Relaxed structures: Ca2Ag

In Ca2Ag, every Ca atom was replaced by Sr, Y or Ba. Each began in the structure of Ca2Ag, and the atoms and the lattice relaxed within its symmetry.

Ca2Ag (I4/mcm), relaxed in vdW-DF3-opt1 (Quantum ESPRESSO):
{"group": "I4/mcm", "cell": {"a": 7.346, "c": 6.554}, "sites": [["Ag", "4a", 0, 0, 0.25], ["Ca", "8h", 0.1753, 0.3247, 0.5]]}

Ca2Ag (I4/mcm), relaxed in r2SCAN+SOC (our DFT code):
{"group": "I4/mcm", "cell": {"a": 7.475, "c": 6.667}, "sites": [["Ag", "4a", 0, 0, 0.25], ["Ca", "8h", 0.1761, 0.3239, 0.5]]}

Ca2Ag (I4/mcm), relaxed in HSE06 (our DFT code):
{"group": "I4/mcm", "cell": {"a": 7.601, "c": 6.684}, "sites": [["Ag", "4a", 0, 0, 0.25], ["Ca", "8h", 0.1743, 0.3257, 0.5]]}

Sr2Ag (I4/mcm), relaxed in vdW-DF3-opt1 (Quantum ESPRESSO):
{"group": "I4/mcm", "cell": {"a": 7.758, "c": 7.146}, "sites": [["Ag", "4a", 0, 0, 0.25], ["Sr", "8h", 0.1797, 0.3203, 0.5]]}

Sr2Ag (I4/mcm), relaxed in r2SCAN+SOC (our DFT code):
{"group": "I4/mcm", "cell": {"a": 7.908, "c": 7.329}, "sites": [["Ag", "4a", 0, 0, 0.25], ["Sr", "8h", 0.1819, 0.3181, 0.5]]}

Sr2Ag (I4/mcm), relaxed in HSE06 (our DFT code):
{"group": "I4/mcm", "cell": {"a": 8.05, "c": 7.339}, "sites": [["Ag", "4a", 0, 0, 0.25], ["Sr", "8h", 0.179, 0.321, 0.5]]}

Y2Ag (I4/mcm), relaxed in PBEsol (our DFT code):
{"group": "I4/mcm", "cell": {"a": 7.166, "c": 6.175}, "sites": [["Ag", "4a", 0, 0, 0.25], ["Y", "8h", 0.1679, 0.3321, 0.5]]}

Y2Ag (I4/mcm), relaxed in vdW-DF3-opt1 (Quantum ESPRESSO):
{"group": "I4/mcm", "cell": {"a": 7.15, "c": 6.203}, "sites": [["Ag", "4a", 0, 0, 0.25], ["Y", "8h", 0.1675, 0.3325, 0.5]]}

Y2Ag (I4/mcm), relaxed in r2SCAN+SOC (our DFT code):
{"group": "I4/mcm", "cell": {"a": 7.291, "c": 6.259}, "sites": [["Ag", "4a", 0, 0, 0.25], ["Y", "8h", 0.167, 0.333, 0.5]]}

Y2Ag (I4/mcm), relaxed in HSE06 (our DFT code):
{"group": "I4/mcm", "cell": {"a": 7.357, "c": 6.273}, "sites": [["Ag", "4a", 0, 0, 0.25], ["Y", "8h", 0.1646, 0.3354, 0.5]]}

Ba2Ag (I4/mcm), relaxed in PBEsol (our DFT code):
{"group": "I4/mcm", "cell": {"a": 8.071, "c": 7.45}, "sites": [["Ag", "4a", 0, 0, 0.25], ["Ba", "8h", 0.1842, 0.3158, 0.5]]}

Ba2Ag (I4/mcm), relaxed in vdW-DF3-opt1 (Quantum ESPRESSO):
{"group": "I4/mcm", "cell": {"a": 8.069, "c": 7.476}, "sites": [["Ag", "4a", 0, 0, 0.25], ["Ba", "8h", 0.1833, 0.3167, 0.5]]}

Ba2Ag (I4/mcm), relaxed in r2SCAN+SOC (our DFT code):
{"group": "I4/mcm", "cell": {"a": 8.202, "c": 7.816}, "sites": [["Ag", "4a", 0, 0, 0.25], ["Ba", "8h", 0.1924, 0.3076, 0.5]]}

Ba2Ag (I4/mcm), relaxed in HSE06 (our DFT code):
{"group": "I4/mcm", "cell": {"a": 8.363, "c": 7.9}, "sites": [["Ag", "4a", 0, 0, 0.25], ["Ba", "8h", 0.1853, 0.3147, 0.5]]}

Ba2Ag (I4/mcm), held on the lattice of Ca2Ag, relaxed in r2SCAN (our DFT code):
{"group": "I4/mcm", "cell": {"a": 7.48, "c": 6.664}, "sites": [["Ag", "4a", 0, 0, 0.25], ["Ba", "8h", 0.1838, 0.3162, 0.5]]}

Ba2Ag (I4/mcm), held on the lattice of Ca2Ag, relaxed in PBEsol (our DFT code):
{"group": "I4/mcm", "cell": {"a": 7.394, "c": 6.523}, "sites": [["Ag", "4a", 0, 0, 0.25], ["Ba", "8h", 0.1742, 0.3258, 0.5]]}

Ba2Ag (I4/mcm), held on the lattice of Ca2Ag, relaxed in vdW-DF3-opt1 (Quantum ESPRESSO):
{"group": "I4/mcm", "cell": {"a": 7.346, "c": 6.553}, "sites": [["Ag", "4a", 0, 0, 0.25], ["Ba", "8h", 0.1719, 0.3281, 0.5]]}

Ba2Ag (I4/mcm), held on the lattice of Ca2Ag, relaxed in r2SCAN+SOC (our DFT code):
{"group": "I4/mcm", "cell": {"a": 7.475, "c": 6.668}, "sites": [["Ag", "4a", 0, 0, 0.25], ["Ba", "8h", 0.1835, 0.3165, 0.5]]}

Ba2Ag (I4/mcm), held on the lattice of Ca2Ag, relaxed in HSE06 (our DFT code):
{"group": "I4/mcm", "cell": {"a": 7.601, "c": 6.684}, "sites": [["Ag", "4a", 0, 0, 0.25], ["Ba", "8h", 0.1809, 0.3191, 0.5]]}
